Relaxed structures: Ti5C3P2

In Ti5C3P2, every Ti atom was replaced by V, Hf or Ta. Each began in the structure of Ti5C3P2, and the atoms and the lattice relaxed within its symmetry.

Ti5C3P2 (R-3m), relaxed in PBEsol (our DFT code):
{"group": "R-3m", "cell": {"a": 3.121, "c": 41.797}, "sites": [["C", "3b", 0, 0, 0.5], ["C", "6c", 0, 0, 0.3633], ["P", "6c", 0, 0, 0.0978], ["Ti", "3a", 0, 0, 0], ["Ti", "6c", 0, 0, 0.1943], ["Ti", "6c", 0, 0, 0.277]]}

Ti5C3P2 (R-3m), relaxed in SOGGA (VASP):
{"group": "R-3m", "cell": {"a": 3.108, "c": 41.815}, "sites": [["C", "3b", 0, 0, 0.5], ["C", "6c", 0, 0, 0.3632], ["P", "6c", 0, 0, 0.0978], ["Ti", "3a", 0, 0, 0], ["Ti", "6c", 0, 0, 0.1943], ["Ti", "6c", 0, 0, 0.277]]}

Ti5C3P2 (R-3m), relaxed in r2SCAN+SOC (our DFT code):
{"group": "R-3m", "cell": {"a": 3.172, "c": 41.622}, "sites": [["C", "3b", 0, 0, 0.5], ["C", "6c", 0, 0, 0.3636], ["P", "6c", 0, 0, 0.098], ["Ti", "3a", 0, 0, 0], ["Ti", "6c", 0, 0, 0.1947], ["Ti", "6c", 0, 0, 0.2765]]}

Ti5C3P2 (R-3m), relaxed in HSE06 (our DFT code):
{"group": "R-3m", "cell": {"a": 3.153, "c": 41.373}, "sites": [["C", "3b", 0, 0, 0.5], ["C", "6c", 0, 0, 0.3636], ["P", "6c", 0, 0, 0.098], ["Ti", "3a", 0, 0, 0], ["Ti", "6c", 0, 0, 0.1947], ["Ti", "6c", 0, 0, 0.2765]]}

V5C3P2 (R-3m), relaxed in PBEsol (our DFT code):
{"group": "R-3m", "cell": {"a": 3.006, "c": 39.716}, "sites": [["C", "3b", 0, 0, 0.5], ["C", "6c", 0, 0, 0.3631], ["P", "6c", 0, 0, 0.098], ["V", "3a", 0, 0, 0], ["V", "6c", 0, 0, 0.1936], ["V", "6c", 0, 0, 0.2774]]}

V5C3P2 (R-3m), relaxed in SOGGA (VASP):
{"group": "R-3m", "cell": {"a": 2.995, "c": 39.72}, "sites": [["C", "3b", 0, 0, 0.5], ["C", "6c", 0, 0, 0.363], ["P", "6c", 0, 0, 0.098], ["V", "3a", 0, 0, 0], ["V", "6c", 0, 0, 0.1936], ["V", "6c", 0, 0, 0.2773]]}

V5C3P2 (R-3m), relaxed in HSE06 (our DFT code):
{"group": "R-3m", "cell": {"a": 3.02, "c": 39.18}, "sites": [["C", "3b", 0, 0, 0.5], ["C", "6c", 0, 0, 0.3633], ["P", "6c", 0, 0, 0.0979], ["V", "3a", 0, 0, 0], ["V", "6c", 0, 0, 0.1937], ["V", "6c", 0, 0, 0.2775]]}

Hf5C3P2 (R-3m), relaxed in PBEsol (our DFT code):
{"group": "R-3m", "cell": {"a": 3.359, "c": 43.813}, "sites": [["C", "3b", 0, 0, 0.5], ["C", "6c", 0, 0, 0.364], ["Hf", "3a", 0, 0, 0], ["Hf", "6c", 0, 0, 0.1953], ["Hf", "6c", 0, 0, 0.2756], ["P", "6c", 0, 0, 0.0982]]}

Hf5C3P2 (R-3m), relaxed in SOGGA (VASP):
{"group": "R-3m", "cell": {"a": 3.347, "c": 43.747}, "sites": [["C", "3b", 0, 0, 0.5], ["C", "6c", 0, 0, 0.364], ["Hf", "3a", 0, 0, 0], ["Hf", "6c", 0, 0, 0.1953], ["Hf", "6c", 0, 0, 0.2756], ["P", "6c", 0, 0, 0.0982]]}

Hf5C3P2 (R-3m), relaxed in HSE06 (our DFT code):
{"group": "R-3m", "cell": {"a": 3.392, "c": 43.914}, "sites": [["C", "3b", 0, 0, 0.5], ["C", "6c", 0, 0, 0.3642], ["Hf", "3a", 0, 0, 0], ["Hf", "6c", 0, 0, 0.1954], ["Hf", "6c", 0, 0, 0.2754], ["P", "6c", 0, 0, 0.0983]]}

Ta5C3P2 (R-3m), relaxed in PBEsol (our DFT code):
{"group": "R-3m", "cell": {"a": 3.205, "c": 42.778}, "sites": [["C", "3b", 0, 0, 0.5], ["C", "6c", 0, 0, 0.3628], ["P", "6c", 0, 0, 0.0985], ["Ta", "3a", 0, 0, 0], ["Ta", "6c", 0, 0, 0.1941], ["Ta", "6c", 0, 0, 0.2752]]}

Ta5C3P2 (R-3m), relaxed in SOGGA (VASP):
{"group": "R-3m", "cell": {"a": 3.196, "c": 42.779}, "sites": [["C", "3b", 0, 0, 0.5], ["C", "6c", 0, 0, 0.3628], ["P", "6c", 0, 0, 0.0985], ["Ta", "3a", 0, 0, 0], ["Ta", "6c", 0, 0, 0.1941], ["Ta", "6c", 0, 0, 0.2752]]}

Ta5C3P2 (R-3m), relaxed in r2SCAN+SOC (our DFT code):
{"group": "R-3m", "cell": {"a": 3.232, "c": 42.736}, "sites": [["C", "3b", 0, 0, 0.5], ["C", "6c", 0, 0, 0.3628], ["P", "6c", 0, 0, 0.0985], ["Ta", "3a", 0, 0, 0], ["Ta", "6c", 0, 0, 0.1941], ["Ta", "6c", 0, 0, 0.275]]}

Ta5C3P2 (R-3m), relaxed in HSE06 (our DFT code):
{"group": "R-3m", "cell": {"a": 3.219, "c": 42.73}, "sites": [["C", "3b", 0, 0, 0.5], ["C", "6c", 0, 0, 0.3628], ["P", "6c", 0, 0, 0.0986], ["Ta", "3a", 0, 0, 0], ["Ta", "6c", 0, 0, 0.194], ["Ta", "6c", 0, 0, 0.275]]}

V5C3P2 (R-3m), held on the lattice of Ti5C3P2, relaxed in r2SCAN (our DFT code):
{"group": "R-3m", "cell": {"a": 3.173, "c": 41.606}, "sites": [["C", "3b", 0, 0, 0.5], ["C", "6c", 0, 0, 0.3633], ["P", "6c", 0, 0, 0.0979], ["V", "3a", 0, 0, 0], ["V", "6c", 0, 0, 0.1929], ["V", "6c", 0, 0, 0.2786]]}

V5C3P2 (R-3m), held on the lattice of Ti5C3P2, relaxed in PBEsol (our DFT code):
{"group": "R-3m", "cell": {"a": 3.121, "c": 41.797}, "sites": [["C", "3b", 0, 0, 0.5], ["C", "6c", 0, 0, 0.363], ["P", "6c", 0, 0, 0.0978], ["V", "3a", 0, 0, 0], ["V", "6c", 0, 0, 0.1928], ["V", "6c", 0, 0, 0.2789]]}

V5C3P2 (R-3m), held on the lattice of Ti5C3P2, relaxed in SOGGA (VASP):
{"group": "R-3m", "cell": {"a": 3.108, "c": 41.817}, "sites": [["C", "3b", 0, 0, 0.5], ["C", "6c", 0, 0, 0.3629], ["P", "6c", 0, 0, 0.0978], ["V", "3a", 0, 0, 0], ["V", "6c", 0, 0, 0.1929], ["V", "6c", 0, 0, 0.2788]]}

V5C3P2 (R-3m), held on the lattice of Ti5C3P2, relaxed in HSE06 (our DFT code):
{"group": "R-3m", "cell": {"a": 3.154, "c": 41.355}, "sites": [["C", "3b", 0, 0, 0.5], ["C", "6c", 0, 0, 0.3633], ["P", "6c", 0, 0, 0.0978], ["V", "3a", 0, 0, 0], ["V", "6c", 0, 0, 0.1928], ["V", "6c", 0, 0, 0.2787]]}
